Relaxed structures: Mo(110) on VC(001) (rock salt structure)

The metal film is strained to fit the substrate, and the learned potential PET-MAD placed it. DFT then relaxed the substrate's upper half and the film's two nearest planes, with the rest of the film rigid.

The substrate's slab alone (40 C and 40 V atoms), relaxed in r2SCAN+rVV10:
80
Lattice="-5.8524 5.8524 0 -8.7786 -5.8524 0 0 0 26.1275" pbc="T T F"
C -7.316 -4.39 5.5
C -10.242 -1.463 5.5
C -7.316 -1.463 5.5
C -4.39 -1.463 5.5
C -10.242 1.463 5.5
C -7.316 1.463 5.5
C -4.39 1.463 5.5
C -1.464 1.463 5.5
C -7.316 4.389 5.5
C -4.39 4.389 5.5
V -8.779 -2.926 5.676
V -5.853 -2.926 5.676
V -11.705 0 5.676
V -8.779 0 5.676
V -5.853 0 5.676
V -2.927 0 5.676
V 0 0 5.676
V -8.779 2.926 5.676
V -5.853 2.926 5.676
V -2.927 2.926 5.676
V -7.316 -4.389 7.617
C -8.779 -2.926 7.616
C -5.852 -2.926 7.616
V -10.242 -1.463 7.617
V -7.316 -1.463 7.617
V -4.389 -1.463 7.617
C -11.705 0 7.616
C -8.779 0 7.616
C -5.852 0 7.616
C -2.926 0 7.616
C 0 0 7.616
V -10.242 1.463 7.617
V -7.316 1.463 7.617
V -4.389 1.463 7.617
V -1.463 1.463 7.617
C -8.779 2.926 7.616
C -5.852 2.926 7.616
C -2.926 2.926 7.616
V -7.315 4.389 7.617
V -4.389 4.389 7.617
V -8.778 -2.925 9.633
V -5.852 -2.925 9.633
V -11.704 0.001 9.633
V -8.778 0.001 9.633
V -5.852 0.001 9.633
V -2.926 0.001 9.633
V 0.001 0.001 9.633
V -8.778 2.927 9.633
V -5.852 2.927 9.633
V -2.926 2.927 9.633
C -7.315 -4.389 9.719
C -10.241 -1.462 9.719
C -7.315 -1.462 9.719
C -4.389 -1.462 9.719
C -10.241 1.464 9.719
C -7.315 1.464 9.719
C -4.389 1.464 9.719
C -1.463 1.464 9.719
C -7.315 4.39 9.719
C -4.389 4.39 9.719
V -7.315 -4.389 11.631
V -10.241 -1.462 11.631
V -7.315 -1.462 11.631
V -4.389 -1.462 11.631
V -10.241 1.464 11.631
V -7.315 1.464 11.631
V -4.389 1.464 11.631
V -1.462 1.464 11.631
V -7.315 4.39 11.631
V -4.389 4.39 11.631
C -8.778 -2.925 11.8
C -5.852 -2.925 11.8
C -11.704 0.001 11.8
C -8.778 0.001 11.8
C -5.852 0.001 11.8
C -2.926 0.001 11.8
C 0.001 0.001 11.8
C -8.778 2.927 11.8
C -5.852 2.927 11.8
C -2.926 2.927 11.8

The strained film alone (48 Mo atoms), relaxed in r2SCAN+rVV10:
48
Lattice="-5.8524 5.8524 0 -8.7786 -5.8524 0 0 0 26.1275" pbc="T T F"
Mo -8.289 -2.885 14.15
Mo -5.119 -2.397 14.15
Mo -10.24 -0.934 14.15
Mo -7.07 -0.446 14.15
Mo -3.9 0.041 14.15
Mo -0.73 0.529 14.15
Mo -12.191 1.017 14.15
Mo -9.021 1.504 14.15
Mo -5.851 1.992 14.15
Mo -2.681 2.48 14.15
Mo -7.801 3.943 14.15
Mo -4.631 4.431 14.15
Mo -7.928 -5.076 16.263
Mo -9.879 -3.125 16.263
Mo -6.709 -2.638 16.263
Mo -3.538 -2.15 16.263
Mo -11.829 -1.174 16.263
Mo -8.659 -0.687 16.263
Mo -5.489 -0.199 16.263
Mo -2.319 0.289 16.263
Mo -10.61 1.264 16.263
Mo -7.44 1.752 16.263
Mo -4.27 2.239 16.263
Mo -6.221 4.19 16.263
Mo -8.297 -2.88 18.493
Mo -5.127 -2.392 18.493
Mo -10.248 -0.929 18.493
Mo -7.077 -0.442 18.493
Mo -3.907 0.046 18.493
Mo -0.737 0.534 18.493
Mo -12.198 1.022 18.493
Mo -9.028 1.509 18.493
Mo -5.858 1.997 18.493
Mo -2.688 2.485 18.493
Mo -7.809 3.948 18.493
Mo -4.639 4.435 18.493
Mo -7.931 -5.075 20.716
Mo -9.882 -3.124 20.716
Mo -6.712 -2.636 20.716
Mo -3.542 -2.149 20.716
Mo -11.833 -1.173 20.716
Mo -8.663 -0.686 20.716
Mo -5.492 -0.198 20.716
Mo -2.322 0.29 20.716
Mo -10.613 1.265 20.716
Mo -7.443 1.753 20.716
Mo -4.273 2.241 20.716
Mo -6.224 4.191 20.716
